Relaxed structures from a DFT study of anatase TiO2 with 2 Y for Ti and 1 Mo for Ti in 8 formula units; lowest arrangement found, stress-free

They can include metastable forms, forms that only their symmetry keeps from distorting, and reference structures, such as a clean host or a free molecule. Many lattices were held, and may come from another functional. Learned potentials proposed many of the starting structures, and made any amorphous part.

A crystal, started in the anatase structure (1 Mo, 16 O, 5 Ti and 2 Y atoms), relaxed in PBEsol with the lattice free:
24
Lattice="3.6138 3.7002 -0.355 3.8154 -3.9018 0.3646 -0.0093 0.8936 -10.5782" pbc="T T T"
O 3.656 2.968 -10.42
O 3.764 -0.831 -9.986
O 3.962 1.332 -8.77
Mo 3.636 3.138 -8.503
O 3.49 -2.732 -8.369
Y 3.737 -0.604 -7.569
O 1.534 -0.131 -7.27
O 5.938 -1.017 -7.194
O 3.999 1.072 -5.997
O 3.492 -1.935 -5.698
Y 1.836 1.58 -5.443
Ti 5.546 1.495 -5.093
O 5.904 -0.259 -4.461
O 1.635 -0.336 -4.443
O 5.45 1.676 -3.098
O 1.83 1.793 -3.126
Ti 5.583 -0.143 -2.589
Ti 1.828 0.009 -2.611
O 3.618 3.763 -2.415
O 3.693 -0.163 -2.11
O 5.565 0.064 -0.557
O 1.858 0.164 -0.455
Ti 3.726 -0.004 -0.169
Ti 3.812 -3.577 0.207

A crystal, started in the anatase structure (1 Mo, 16 O, 5 Ti and 2 Y atoms), relaxed in r2SCAN+rVV10 with the lattice free:
24
Lattice="3.6161 3.7084 -0.3566 3.8204 -3.9126 0.37 -0.0147 0.9058 -10.5736" pbc="T T T"
O 3.656 2.979 -10.427
O 3.759 -0.831 -9.985
O 3.971 1.341 -8.769
Mo 3.636 3.148 -8.511
O 3.485 -2.738 -8.361
Y 3.736 -0.601 -7.565
O 1.525 -0.122 -7.274
O 5.945 -1.024 -7.197
O 4.002 1.085 -5.992
O 3.484 -1.934 -5.684
Y 1.833 1.589 -5.443
Ti 5.542 1.508 -5.08
O 5.898 -0.253 -4.456
O 1.621 -0.33 -4.434
O 5.447 1.686 -3.084
O 1.857 1.804 -3.111
Ti 5.592 -0.137 -2.583
Ti 1.832 0.02 -2.604
O 3.623 3.803 -2.419
O 3.699 -0.17 -2.109
O 5.571 0.049 -0.55
O 1.861 0.158 -0.445
Ti 3.73 -0.014 -0.168
Ti 3.814 -3.59 0.212

A crystal, started in the anatase structure (1 Mo, 16 O, 5 Ti and 2 Y atoms), relaxed in LDA with the lattice free:
24
Lattice="3.5874 3.6629 -0.3521 3.7851 -3.8611 0.3517 0.0046 0.8716 -10.4847" pbc="T T T"
O 3.634 2.939 -10.326
O 3.757 -0.816 -9.899
O 3.966 1.323 -8.694
Mo 3.62 3.11 -8.412
O 3.447 -2.703 -8.308
Y 3.72 -0.599 -7.516
O 1.543 -0.107 -7.202
O 5.898 -1.02 -7.123
O 3.986 1.056 -5.956
O 3.483 -1.927 -5.671
Y 1.836 1.561 -5.404
Ti 5.522 1.47 -5.059
O 1.658 -0.342 -4.42
O 5.912 -0.259 -4.423
O 5.39 1.652 -3.08
O 1.767 1.765 -3.101
Ti 5.539 -0.208 -2.569
Ti 1.808 -0.062 -2.584
O 3.586 3.684 -2.388
O 3.657 -0.161 -2.096
O 5.52 0.096 -0.57
O 1.841 0.172 -0.452
Ti 3.695 0.026 -0.173
Ti 3.776 -3.526 0.197
